Relaxed point defects in TbCuW2O8 (P-1)

Each is one defect in a periodic cell, named by the atoms that it adds and removes. Nearby atoms may have rearranged, and its site needn't be the most stable one. Unless it was free, the lattice is the bulk crystal's, which may come from another functional.

W in place of one O atom (Cu8O63Tb8W17, charge -1, atomic moments summing to 0.9 μB), loosely relaxed in r2SCAN:
96
Lattice="7.0945 -7.2313 -0.0018 -0.5415 -1.0973 -11.703 10.1492 3.1111 -5.8593" pbc="T T T"
Cu 11.28 -0.418 -17.159
O 8.108 1.552 -16.364
O 12.054 -1.919 -16.123
W 13.4 -5.322 -15.759
O 14.067 -3.716 -14.777
O 10.048 0.355 -14.645
O 6.021 0.56 -14.434
O 9.176 -2.401 -14.348
Tb 6.642 -1.75 -14.349
W 9.858 -0.963 -13.487
O 11.627 -1.631 -13.279
W 13.632 -5 -13.226
O 11.08 -4.316 -13.208
O 4.58 -1.599 -13.239
O 8.406 -5.211 -13.041
O 8.04 -0.6 -12.955
O 6.522 -3.008 -12.208
O 13.599 -2.99 -12.179
Cu 11.647 -5.874 -11.952
W 11.756 -3.181 -11.859
O 10.099 0.21 -11.867
O 10.117 -7.047 -11.786
Cu 15.433 -3.754 -11.781
W 4.756 -3.144 -11.826
O 9.806 -2.401 -11.659
W 8.114 1.016 -11.712
W 8.177 -6.234 -11.593
O 2.785 -2.373 -11.593
Cu 8.165 -3.55 -11.337
O 6.286 0.847 -11.252
O 6.42 -6.359 -11.186
O 11.88 -1.571 -10.587
O 4.852 -1.546 -10.522
O 4.575 -4.155 -10.363
O 11.53 -4.17 -10.387
O 8.852 -5.116 -10.289
O 8.786 2.129 -10.339
O 1.243 -0.564 -10.155
O 8.258 -0.621 -10.193
W 3.021 -1.168 -9.971
W 10.018 -1.19 -10.032
Tb 6.251 -0.361 -9.097
Tb 13.162 -0.432 -9.063
O 10.747 0.217 -9.144
O 3.713 0.268 -9.121
Tb 6.33 -7.632 -9.029
O 6.897 -2.69 -8.776
O 9.886 -2.48 -8.838
O 13.815 -2.717 -8.68
O 2.835 -2.413 -8.738
Tb 10.306 2.402 -8.556
O 6.116 -5.403 -8.501
Tb 10.52 -4.779 -8.471
Tb 3.496 -4.685 -8.479
O 12.943 -5.434 -8.427
W 6.745 -3.986 -7.598
W 13.646 -4.021 -7.516
O 15.41 -4.657 -7.393
O 8.507 -4.613 -7.381
O 7.931 -7.324 -7.287
O 7.852 -0.107 -7.29
O 5.176 -1.017 -7.191
O 12.174 -1.057 -7.138
O 11.828 -3.663 -6.951
O 4.896 -3.638 -7.042
O 10.378 -6.118 -6.354
O 10.231 1.176 -6.391
Cu 1.526 -1.686 -6.246
Cu 8.548 -1.651 -6.22
W 8.617 -6.215 -5.964
W 8.471 1.016 -5.954
O 13.928 -2.857 -5.861
O 6.932 -2.841 -5.93
O 6.652 -5.427 -5.805
W 4.953 -2.055 -5.75
O 6.544 1.753 -5.707
W 11.953 -2.047 -5.645
Cu 4.929 0.618 -5.461
O 3.189 -2.185 -5.391
O 10.175 -2.172 -5.323
O 8.688 -4.644 -4.687
O 1.304 -0.04 -4.538
O 8.284 -0.018 -4.499
O 5.587 -0.96 -4.408
O 5.074 -3.648 -4.324
O 12.124 -3.504 -4.22
W 6.831 -4.272 -4.139
Tb 10.047 -3.483 -3.241
O 7.529 -2.865 -3.244
O 6.657 -5.578 -2.977
O 10.641 -5.853 -2.932
O 2.686 -1.333 -2.614
W 3.344 0.099 -1.743
O 4.659 -3.182 -1.428
O 8.619 -6.743 -1.192
Cu 5.329 -4.725 -0.373

W in place of one Tb atom (Cu8O64Tb7W17, charge +3), loosely relaxed in r2SCAN:
96
Lattice="7.0945 -7.2313 -0.0018 -0.5415 -1.0973 -11.703 10.1492 3.1111 -5.8593" pbc="T T T"
Cu 11.313 -0.427 -17.246
O 11.948 -1.994 -16.17
O 15.429 -5.126 -15.788
W 13.302 -5.177 -15.744
O 13.574 -3.769 -14.721
O 6.08 0.676 -14.665
O 10.083 0.508 -14.482
Tb 6.651 -1.737 -14.393
Tb 13.465 -1.592 -14.405
O 9.151 -2.306 -14.347
W 9.796 -0.935 -13.387
O 11.106 -4.221 -13.151
O 4.61 -1.558 -13.242
O 11.57 -1.513 -13.19
O 15.623 -5.119 -13.112
O 8.478 -5.122 -13.045
O 7.987 -0.491 -12.927
O 6.507 -2.974 -12.209
O 13.478 -3.016 -12.11
Cu 11.708 -5.837 -11.996
W 4.752 -3.144 -11.813
W 11.714 -3.121 -11.822
O 10.053 0.267 -11.758
O 10.126 -7.039 -11.734
W 8.166 -6.154 -11.639
O 2.761 -2.362 -11.591
O 9.717 -2.285 -11.645
W 8.119 1.051 -11.563
O 6.419 -6.146 -11.48
Cu 15.115 -3.5 -11.289
O 6.347 0.985 -11.29
Cu 8.065 -3.47 -11.169
O 4.801 -1.555 -10.507
O 11.802 -1.535 -10.491
O 4.559 -4.177 -10.352
O 11.494 -4.185 -10.401
O 8.809 -5.09 -10.267
O 8.731 2.208 -10.29
O 8.205 -0.474 -10.207
W 2.962 -1.152 -9.993
W 10.003 -1.144 -9.956
O 1.052 -0.538 -9.986
Tb 6.163 -0.41 -9.144
O 3.679 0.241 -9.1
O 10.638 0.273 -9.064
O 6.907 -3.064 -8.921
O 2.762 -2.415 -8.795
O 9.772 -2.436 -8.775
W 6.591 -7.848 -8.729
O 13.878 -2.746 -8.748
O 6.278 -5.948 -8.557
O 13.025 -5.474 -8.456
Tb 10.473 -4.802 -8.528
Tb 10.397 2.479 -8.458
W 6.696 -4.276 -7.681
W 13.675 -4.036 -7.574
O 8.489 -4.809 -7.408
O 15.454 -4.683 -7.366
O 7.818 -0.305 -7.351
O 5.176 -1.217 -7.319
O 0.912 -0.267 -7.298
O 4.913 -3.881 -7.154
O 12.139 -1.06 -7.222
O 11.857 -3.691 -7.029
Cu 8.615 -1.827 -6.435
O 10.193 1.125 -6.378
O 10.434 -6.218 -6.306
O 6.967 -3.01 -6.116
Cu 1.587 -1.795 -6.132
W 8.424 0.883 -6.125
W 8.676 -6.281 -5.941
O 13.912 -2.844 -5.894
O 6.669 -5.555 -5.795
W 5.047 -2.18 -5.835
W 11.913 -2.065 -5.767
O 6.704 1.857 -5.695
O 3.286 -2.279 -5.422
O 10.151 -2.213 -5.394
Cu 5.012 0.674 -5.43
O 8.758 -4.72 -4.729
O 5.692 -1.004 -4.582
O 1.313 -0.143 -4.565
O 8.335 0.177 -4.5
O 5.14 -3.717 -4.384
O 12.053 -3.669 -4.354
W 6.905 -4.312 -4.19
O 7.596 -2.845 -3.377
Tb 3.095 -3.477 -3.229
Tb 10.043 -3.458 -3.227
O 6.742 -5.56 -2.975
O 10.652 -5.801 -2.896
O 2.69 -1.283 -2.596
W 3.382 0.142 -1.715
O 4.634 -3.124 -1.458
O 8.645 -6.718 -1.129
Cu 5.246 -4.687 -0.402

W in place of one Tb atom (Cu8O64Tb7W17, charge +2, atomic moments summing to 1 μB), loosely relaxed in r2SCAN:
96
Lattice="7.0945 -7.2313 -0.0018 -0.5415 -1.0973 -11.703 10.1492 3.1111 -5.8593" pbc="T T T"
Cu 11.318 -0.438 -17.249
O 11.949 -1.994 -16.164
O 15.423 -5.167 -15.822
W 13.327 -5.176 -15.737
O 13.587 -3.762 -14.719
O 6.084 0.681 -14.658
O 10.067 0.481 -14.472
Tb 6.657 -1.743 -14.384
Tb 13.467 -1.584 -14.385
O 9.148 -2.316 -14.341
W 9.791 -0.941 -13.377
O 4.61 -1.568 -13.258
O 11.114 -4.221 -13.151
O 11.569 -1.52 -13.184
O 8.499 -5.137 -13.055
O 15.568 -5.109 -13.08
O 7.975 -0.518 -12.902
O 6.5 -2.991 -12.213
O 13.481 -3.001 -12.1
Cu 11.726 -5.826 -12.018
O 10.145 -7.035 -11.76
W 4.744 -3.144 -11.811
W 11.719 -3.125 -11.813
O 10.049 0.262 -11.749
W 8.175 -6.153 -11.631
O 2.758 -2.36 -11.605
O 9.723 -2.296 -11.631
W 8.115 1.066 -11.571
O 6.427 -6.139 -11.496
Cu 15.121 -3.496 -11.268
O 6.343 0.964 -11.264
Cu 8.069 -3.47 -11.182
O 4.798 -1.556 -10.525
O 11.803 -1.535 -10.486
O 4.542 -4.179 -10.351
O 11.501 -4.183 -10.387
O 8.82 -5.076 -10.271
O 8.737 2.192 -10.269
O 8.211 -0.486 -10.193
O 1.09 -0.515 -10.058
W 2.945 -1.14 -10.006
W 9.996 -1.148 -9.95
Tb 6.163 -0.426 -9.159
O 3.69 0.245 -9.112
O 10.647 0.269 -9.06
O 6.863 -3.039 -8.91
O 2.76 -2.408 -8.805
O 9.773 -2.437 -8.762
W 6.578 -7.874 -8.738
O 13.877 -2.751 -8.744
O 6.287 -5.907 -8.564
Tb 10.469 -4.805 -8.528
Tb 10.397 2.477 -8.47
O 13.039 -5.484 -8.448
W 6.676 -4.287 -7.693
W 13.677 -4.041 -7.57
O 8.492 -4.803 -7.407
O 15.462 -4.672 -7.353
O 5.176 -1.199 -7.311
O 0.891 -0.271 -7.312
O 7.826 -0.293 -7.338
O 12.144 -1.07 -7.221
O 4.898 -3.86 -7.133
O 11.859 -3.697 -7.026
Cu 8.61 -1.832 -6.43
O 10.2 1.128 -6.375
O 10.428 -6.219 -6.314
O 6.959 -3.004 -6.099
Cu 1.577 -1.786 -6.117
W 8.429 0.892 -6.114
W 8.666 -6.274 -5.964
O 13.917 -2.842 -5.893
O 6.663 -5.546 -5.802
W 5.05 -2.172 -5.832
W 11.92 -2.069 -5.759
O 6.701 1.856 -5.692
O 3.285 -2.273 -5.419
O 10.156 -2.217 -5.394
Cu 5.002 0.673 -5.427
O 8.759 -4.722 -4.73
O 5.695 -0.998 -4.572
O 1.297 -0.135 -4.582
O 8.336 0.174 -4.494
O 5.138 -3.706 -4.368
O 12.069 -3.663 -4.352
W 6.905 -4.306 -4.198
O 7.601 -2.847 -3.373
Tb 3.089 -3.476 -3.232
Tb 10.05 -3.465 -3.228
O 6.74 -5.563 -2.99
O 10.667 -5.806 -2.92
O 2.689 -1.281 -2.609
W 3.386 0.146 -1.729
O 4.616 -3.125 -1.454
O 8.652 -6.711 -1.154
Cu 5.25 -4.686 -0.405

One interstitial H atom (Cu8HO64Tb8W16, charge +1), loosely relaxed in r2SCAN:
97
Lattice="7.0945 -7.2313 -0.0018 -0.5415 -1.0973 -11.703 10.1492 3.1111 -5.8593" pbc="T T T"
Cu 11.357 -0.44 -17.181
O 8.053 1.535 -16.408
O 12.049 -2.009 -16.131
W 13.316 -5.333 -15.84
O 14.01 -3.905 -14.969
O 10.076 0.363 -14.684
O 6.048 0.612 -14.652
O 9.209 -2.354 -14.363
Tb 6.695 -1.73 -14.358
Tb 13.672 -1.714 -14.371
W 9.883 -0.921 -13.503
O 11.179 -4.26 -13.17
O 4.656 -1.577 -13.249
O 11.638 -1.582 -13.248
O 15.464 -5.179 -13.055
O 8.482 -5.094 -12.988
O 8.062 -0.566 -12.929
O 13.597 -3.033 -12.207
Cu 11.832 -5.843 -12.121
O 6.556 -3.036 -12.142
W 11.841 -3.159 -11.86
O 10.209 -6.986 -11.803
W 4.772 -3.148 -11.823
H 9.07 -3.045 -11.782
O 10.115 0.191 -11.808
O 9.792 -2.397 -11.695
W 8.259 -6.184 -11.615
O 2.823 -2.353 -11.617
W 8.144 1.018 -11.615
Cu 15.249 -3.55 -11.34
O 6.484 -6.328 -11.243
O 6.382 0.9 -11.234
O 11.82 -1.548 -10.578
Cu 7.42 -3.692 -10.464
O 4.891 -1.552 -10.531
O 4.566 -4.19 -10.381
O 11.558 -4.168 -10.414
O 8.802 2.111 -10.285
O 8.818 -5.081 -10.241
O 8.271 -0.578 -10.206
O 1.3 -0.547 -10.175
W 3.057 -1.183 -9.966
W 10.053 -1.116 -9.956
Tb 6.344 -7.648 -9.104
Tb 6.223 -0.358 -9.072
O 3.751 0.251 -9.102
O 10.705 0.268 -9.046
O 6.873 -2.774 -8.812
O 13.85 -2.698 -8.797
O 2.877 -2.465 -8.778
O 9.842 -2.451 -8.835
O 12.98 -5.413 -8.484
Tb 10.516 -4.792 -8.496
O 5.989 -5.478 -8.427
W 6.688 -4.051 -7.554
W 13.676 -3.984 -7.608
O 8.461 -4.657 -7.393
O 15.437 -4.622 -7.419
O 7.966 -7.347 -7.287
O 7.854 -0.088 -7.313
O 5.177 -1.038 -7.198
O 12.168 -0.992 -7.198
O 4.859 -3.662 -7.025
O 11.844 -3.62 -7.046
O 10.381 -6.1 -6.354
O 10.255 1.173 -6.363
Cu 1.569 -1.689 -6.275
Cu 8.531 -1.656 -6.235
W 8.621 -6.236 -5.97
O 6.929 -2.842 -5.959
O 13.914 -2.815 -5.97
W 8.49 1.033 -5.991
O 6.65 -5.423 -5.766
W 11.95 -2.023 -5.753
O 6.528 1.823 -5.779
W 4.959 -2.052 -5.743
Cu 4.929 0.623 -5.466
O 3.195 -2.194 -5.353
O 10.187 -2.16 -5.376
O 8.708 -4.623 -4.684
O 1.302 -0.019 -4.517
O 8.279 -0.002 -4.548
O 5.61 -0.94 -4.424
O 5.119 -3.622 -4.319
O 12.095 -3.602 -4.335
W 6.884 -4.246 -4.113
Tb 3.087 -3.476 -3.219
Tb 10.061 -3.459 -3.246
O 7.578 -2.82 -3.247
O 10.693 -5.792 -2.922
O 6.698 -5.525 -2.92
O 2.727 -1.276 -2.603
Tb 0.244 -0.618 -2.612
W 3.429 0.15 -1.738
O 4.69 -3.163 -1.455
O 8.69 -6.686 -1.183
Cu 5.384 -4.748 -0.444

One interstitial H atom (Cu8HO64Tb8W16, charge -1), loosely relaxed in r2SCAN:
97
Lattice="7.0945 -7.2313 -0.0018 -0.5415 -1.0973 -11.703 10.1492 3.1111 -5.8593" pbc="T T T"
Cu 11.358 -0.467 -17.174
O 8.04 1.518 -16.396
O 12.047 -2.04 -16.134
W 13.292 -5.347 -15.834
O 13.993 -3.923 -14.964
O 6.042 0.586 -14.663
O 9.994 0.361 -14.588
O 9.081 -2.315 -14.335
Tb 6.689 -1.732 -14.317
Tb 13.648 -1.711 -14.319
O 10.934 -3.986 -13.353
W 9.842 -0.949 -13.415
O 11.6 -1.533 -13.255
O 4.63 -1.578 -13.225
O 8.408 -5.208 -13.018
O 15.367 -5.213 -13.011
O 8.008 -0.584 -12.817
H 12.689 -4.731 -12.317
O 13.598 -2.765 -12.254
O 6.533 -3.041 -12.192
W 11.828 -3.28 -11.947
O 10.162 -7.027 -11.767
W 4.768 -3.163 -11.815
O 10.102 0.251 -11.788
Cu 11.797 -5.991 -11.726
W 8.192 -6.243 -11.576
O 2.803 -2.383 -11.597
O 9.769 -2.335 -11.602
W 8.176 1.007 -11.532
Cu 8.201 -3.545 -11.32
O 6.431 -6.38 -11.202
Cu 15.025 -3.521 -11.229
O 6.446 0.79 -11.042
O 4.857 -1.575 -10.507
O 11.895 -1.628 -10.528
O 4.571 -4.206 -10.378
O 11.422 -4.208 -10.43
O 8.809 2.205 -10.269
O 8.812 -5.135 -10.243
O 1.248 -0.597 -10.15
O 8.349 -0.538 -10.093
W 10.103 -1.249 -9.974
W 3.017 -1.212 -9.946
Tb 6.284 -0.445 -9.062
O 3.693 0.216 -9.074
O 10.801 0.235 -9.138
Tb 6.295 -7.674 -9.026
O 6.887 -2.765 -8.787
O 13.859 -2.747 -8.788
O 2.847 -2.497 -8.759
O 9.878 -2.483 -8.736
O 5.989 -5.465 -8.452
O 12.97 -5.453 -8.469
Tb 10.488 -4.804 -8.507
Tb 10.404 2.406 -8.503
W 6.686 -4.039 -7.587
W 13.675 -4.032 -7.598
O 8.452 -4.663 -7.392
O 15.441 -4.656 -7.41
O 7.929 -7.355 -7.279
O 7.844 -0.105 -7.278
O 5.172 -1 -7.162
O 12.168 -1.024 -7.189
O 4.873 -3.614 -7.053
O 11.843 -3.655 -7.037
O 10.35 -6.111 -6.351
O 10.257 1.132 -6.352
Cu 8.547 -1.683 -6.268
Cu 1.557 -1.684 -6.237
W 8.587 -6.233 -5.968
O 6.927 -2.849 -5.951
O 13.907 -2.846 -5.961
W 8.49 1.02 -5.966
O 6.618 -5.444 -5.762
O 6.52 1.801 -5.773
W 4.968 -2.056 -5.733
W 11.946 -2.058 -5.748
Cu 4.916 0.616 -5.491
O 3.2 -2.188 -5.356
O 10.177 -2.169 -5.369
O 8.686 -4.637 -4.694
O 1.308 -0.031 -4.518
O 8.259 -0.012 -4.532
O 5.606 -0.95 -4.403
O 5.097 -3.641 -4.32
O 12.073 -3.637 -4.338
W 6.856 -4.28 -4.129
O 7.548 -2.843 -3.255
Tb 3.041 -3.497 -3.244
Tb 9.998 -3.422 -3.225
O 10.666 -5.793 -2.904
O 6.691 -5.562 -2.938
O 2.737 -1.285 -2.607
W 3.408 0.147 -1.726
O 4.666 -3.174 -1.441
O 8.662 -6.746 -1.168
Cu 5.337 -4.74 -0.377

One interstitial H atom (Cu8HO64Tb8W16, atomic moments summing to 0.9 μB), loosely relaxed in r2SCAN:
97
Lattice="7.0945 -7.2313 -0.0018 -0.5415 -1.0973 -11.703 10.1492 3.1111 -5.8593" pbc="T T T"
Cu 11.347 -0.451 -17.167
O 8.055 1.539 -16.41
O 12.053 -2.007 -16.148
W 13.317 -5.324 -15.845
O 14.014 -3.9 -14.973
O 10.093 0.417 -14.663
O 6.051 0.613 -14.668
O 9.112 -2.404 -14.317
Tb 6.756 -1.731 -14.335
Tb 13.643 -1.714 -14.346
W 9.848 -0.877 -13.5
O 11.637 -1.675 -13.292
O 11.162 -4.329 -13.163
O 4.661 -1.579 -13.232
O 15.461 -5.161 -13.04
O 8.471 -5.131 -12.988
O 8.017 -0.552 -12.881
O 13.618 -3.023 -12.233
Cu 11.846 -5.85 -12.102
O 6.551 -3.027 -12.099
W 11.852 -3.138 -11.922
O 10.204 -6.997 -11.786
W 4.757 -3.151 -11.818
H 9.104 -3.051 -11.814
O 10.1 0.197 -11.768
O 9.8 -2.374 -11.697
W 8.246 -6.208 -11.607
O 2.814 -2.36 -11.61
W 8.128 1.022 -11.595
Cu 15.224 -3.552 -11.318
O 6.469 -6.364 -11.248
O 6.367 0.879 -11.19
Cu 7.496 -3.732 -10.551
O 11.846 -1.537 -10.58
O 4.878 -1.559 -10.518
O 4.542 -4.195 -10.381
O 11.537 -4.146 -10.447
O 8.813 2.137 -10.271
O 8.813 -5.109 -10.214
O 1.288 -0.559 -10.169
O 8.283 -0.541 -10.161
W 3.045 -1.175 -9.96
W 10.073 -1.106 -9.979
Tb 6.342 -7.665 -9.073
Tb 6.239 -0.371 -9.08
O 3.741 0.246 -9.09
O 10.754 0.27 -9.047
O 9.835 -2.466 -8.884
O 6.885 -2.778 -8.816
O 13.852 -2.698 -8.793
O 2.878 -2.469 -8.779
O 6.012 -5.458 -8.457
O 12.977 -5.412 -8.487
Tb 10.525 -4.774 -8.543
Tb 10.389 2.476 -8.499
W 6.696 -4.052 -7.558
W 13.678 -3.989 -7.611
O 8.474 -4.635 -7.393
O 15.442 -4.618 -7.421
O 7.985 -7.329 -7.282
O 7.85 -0.079 -7.311
O 5.182 -1.041 -7.2
O 12.174 -1 -7.209
O 11.841 -3.62 -7.056
O 4.869 -3.659 -7.031
O 10.26 1.176 -6.367
O 10.39 -6.085 -6.347
Cu 1.545 -1.686 -6.264
Cu 8.525 -1.656 -6.247
W 8.63 -6.209 -5.967
O 6.932 -2.837 -5.95
O 13.917 -2.817 -5.974
W 8.494 1.043 -5.992
O 6.651 -5.421 -5.783
W 11.949 -2.026 -5.761
O 6.529 1.829 -5.788
W 4.962 -2.05 -5.739
Cu 4.933 0.617 -5.464
O 3.195 -2.181 -5.364
O 10.185 -2.148 -5.391
O 8.709 -4.601 -4.679
O 8.281 0.004 -4.556
O 1.323 0.001 -4.516
O 5.614 -0.938 -4.424
O 5.106 -3.632 -4.334
O 12.095 -3.598 -4.344
W 6.877 -4.252 -4.122
Tb 3.072 -3.477 -3.235
Tb 10.077 -3.401 -3.21
O 7.522 -2.839 -3.217
O 10.706 -5.799 -2.918
O 6.693 -5.545 -2.943
O 2.747 -1.273 -2.608
W 3.439 0.148 -1.731
O 4.687 -3.164 -1.453
O 8.691 -6.695 -1.185
Cu 5.378 -4.743 -0.438

One interstitial P atom (Cu8O64PTb8W16, charge -3), loosely relaxed in r2SCAN:
97
Lattice="7.0945 -7.2313 -0.0018 -0.5415 -1.0973 -11.703 10.1492 3.1111 -5.8593" pbc="T T T"
Cu 11.419 -0.524 -17.181
O 15.118 -5.644 -16.36
O 11.77 -2.141 -16.01
W 13.247 -5.366 -15.834
O 13.763 -3.956 -14.89
O 5.979 0.559 -14.659
O 10.033 0.317 -14.624
Tb 6.582 -1.759 -14.438
O 9.23 -2.399 -14.346
Tb 13.661 -1.731 -14.345
W 9.852 -0.973 -13.443
O 4.55 -1.579 -13.249
O 11.633 -1.556 -13.193
O 11.174 -4.262 -13.149
O 15.359 -5.262 -13.046
O 8.572 -5.099 -12.988
O 8.024 -0.625 -12.893
O 6.495 -2.993 -12.608
Cu 11.84 -5.824 -12.121
O 13.541 -3.022 -12.133
Cu 4.714 -5.788 -11.979
O 10.227 -6.997 -11.808
W 4.829 -3.217 -11.808
W 11.779 -3.147 -11.807
O 10.073 0.214 -11.785
O 9.811 -2.367 -11.62
O 2.755 -2.322 -11.616
W 8.11 0.96 -11.576
W 8.359 -6.097 -11.496
Cu 8.167 -3.439 -11.546
Cu 15.256 -3.572 -11.434
O 6.341 0.825 -11.2
O 6.472 -5.961 -10.81
O 3.982 -4.353 -10.564
O 4.885 -1.693 -10.506
O 11.863 -1.54 -10.497
O 11.599 -4.162 -10.352
O 8.749 2.109 -10.277
P 6.604 -4.226 -10.202
O 1.261 -0.558 -10.152
O 8.262 -0.589 -10.175
O 9.234 -5.348 -10.149
W 3.012 -1.23 -9.983
W 10.037 -1.198 -9.95
O 3.835 0.15 -9.117
O 10.662 0.247 -9.07
Tb 6.359 -7.662 -8.975
Tb 6.213 -0.437 -9.036
O 13.865 -2.682 -8.754
O 2.809 -2.478 -8.772
O 9.882 -2.49 -8.769
O 13.049 -5.416 -8.47
O 7.011 -2.451 -8.495
Tb 10.555 -4.882 -8.428
O 5.659 -5.754 -8.151
W 6.617 -4.109 -7.793
W 13.707 -3.984 -7.586
O 8.443 -4.845 -7.508
O 15.487 -4.554 -7.378
O 7.946 -7.483 -7.28
O 7.896 -0.01 -7.303
O 12.15 -0.993 -7.151
O 4.786 -3.585 -7.119
O 11.865 -3.643 -7.052
O 5.166 -0.936 -7.115
O 10.395 -6.124 -6.367
Cu 8.437 -1.721 -6.423
O 10.293 1.204 -6.337
Cu 1.59 -1.742 -6.178
W 8.607 -6.235 -6.06
O 6.86 -2.912 -5.963
W 8.531 1.07 -5.965
O 13.882 -2.834 -5.919
O 6.661 -5.461 -5.798
W 4.969 -2.128 -5.782
O 6.551 1.81 -5.8
W 11.851 -2.073 -5.74
O 10.075 -2.216 -5.504
Cu 4.952 0.617 -5.49
O 3.207 -2.261 -5.293
O 8.74 -4.653 -4.747
O 1.268 -0.036 -4.575
O 8.346 0.022 -4.54
O 11.999 -3.707 -4.399
O 5.6 -0.981 -4.426
O 5.105 -3.668 -4.302
W 6.888 -4.262 -4.215
O 7.656 -2.841 -3.366
Tb 10.002 -3.494 -3.255
Tb 3.094 -3.449 -3.188
O 6.727 -5.548 -3.005
O 10.626 -5.806 -2.902
Tb 0.264 -0.606 -2.673
O 2.589 -1.281 -2.549
W 3.352 0.147 -1.696
O 4.681 -3.177 -1.494
O 8.615 -6.596 -1.112

One interstitial P atom (Cu8O64PTb8W16, charge -1), loosely relaxed in r2SCAN:
97
Lattice="7.0945 -7.2313 -0.0018 -0.5415 -1.0973 -11.703 10.1492 3.1111 -5.8593" pbc="T T T"
Cu 11.309 -0.44 -17.094
O 15.121 -5.67 -16.359
O 12.032 -2.018 -16.148
W 13.252 -5.359 -15.811
O 13.86 -3.921 -14.943
O 10.066 0.321 -14.689
O 5.941 0.631 -14.552
O 9.223 -2.387 -14.395
Tb 6.523 -1.747 -14.399
Tb 13.68 -1.706 -14.389
W 9.876 -0.973 -13.505
O 4.481 -1.621 -13.357
O 11.637 -1.59 -13.279
O 11.169 -4.296 -13.221
O 15.417 -5.238 -13.106
O 8.025 -0.64 -12.938
O 8.576 -5.052 -12.834
Cu 12.096 -5.879 -12.526
O 6.345 -3.051 -12.496
O 13.53 -3.048 -12.201
W 4.596 -3.159 -12.05
W 11.767 -3.193 -11.864
O 10.079 0.213 -11.85
W 8.577 -6.44 -11.751
O 3.363 0.228 -11.756
O 9.806 -2.364 -11.711
W 8.127 0.965 -11.652
O 2.749 -2.33 -11.62
Cu 7.997 -3.083 -11.517
Cu 4.895 -6.1 -11.448
Cu 15.2 -3.557 -11.392
O 6.361 0.818 -11.265
O 6.758 -5.952 -10.8
O 11.841 -1.579 -10.572
O 4.565 -4.225 -10.546
O 4.894 -1.633 -10.534
O 11.534 -4.215 -10.433
O 8.744 2.095 -10.33
O 1.365 -0.658 -10.211
O 8.249 -0.613 -10.225
O 8.953 -5.298 -10.039
P 7.49 -4.565 -10.035
W 10.015 -1.259 -10.017
W 3.151 -1.241 -9.921
Tb 6.228 -0.393 -9.06
O 10.652 0.173 -9.131
Tb 6.427 -7.686 -9.043
O 3.789 0.197 -9.039
O 13.848 -2.706 -8.793
O 9.848 -2.548 -8.833
O 2.908 -2.519 -8.739
Tb 10.374 2.372 -8.584
O 13.001 -5.399 -8.461
O 6.734 -2.568 -8.547
Tb 10.599 -4.84 -8.443
O 5.723 -5.607 -8.288
W 6.691 -4.13 -7.662
W 13.714 -3.964 -7.591
O 8.504 -4.671 -7.38
O 15.449 -4.629 -7.39
O 7.984 -7.357 -7.334
O 7.852 -0.064 -7.296
O 12.083 -1.026 -7.214
O 4.827 -3.64 -7.051
O 5.161 -0.968 -7.142
O 11.87 -3.63 -7.013
O 10.396 -6.118 -6.342
O 10.244 1.14 -6.32
Cu 1.541 -1.709 -6.239
Cu 8.468 -1.656 -6.233
W 8.626 -6.226 -6.002
W 8.483 1.036 -5.959
O 6.923 -2.902 -5.946
O 13.914 -2.811 -5.934
O 6.645 -5.454 -5.824
W 4.958 -2.117 -5.793
W 11.909 -2.032 -5.762
O 6.519 1.813 -5.745
Cu 4.945 0.603 -5.471
O 3.191 -2.199 -5.366
O 10.146 -2.164 -5.38
O 8.708 -4.664 -4.709
O 1.267 -0.066 -4.593
O 8.254 0.009 -4.514
O 5.607 -0.999 -4.448
O 5.082 -3.657 -4.313
O 12.038 -3.637 -4.349
W 6.846 -4.262 -4.178
Tb 9.998 -3.471 -3.256
O 7.599 -2.877 -3.269
Tb 2.995 -3.398 -3.243
O 6.678 -5.6 -3.053
O 10.533 -5.771 -2.899
O 2.52 -1.309 -2.549
W 3.194 0.24 -1.657
O 4.528 -3.25 -1.526
O 8.343 -6.715 -1.186
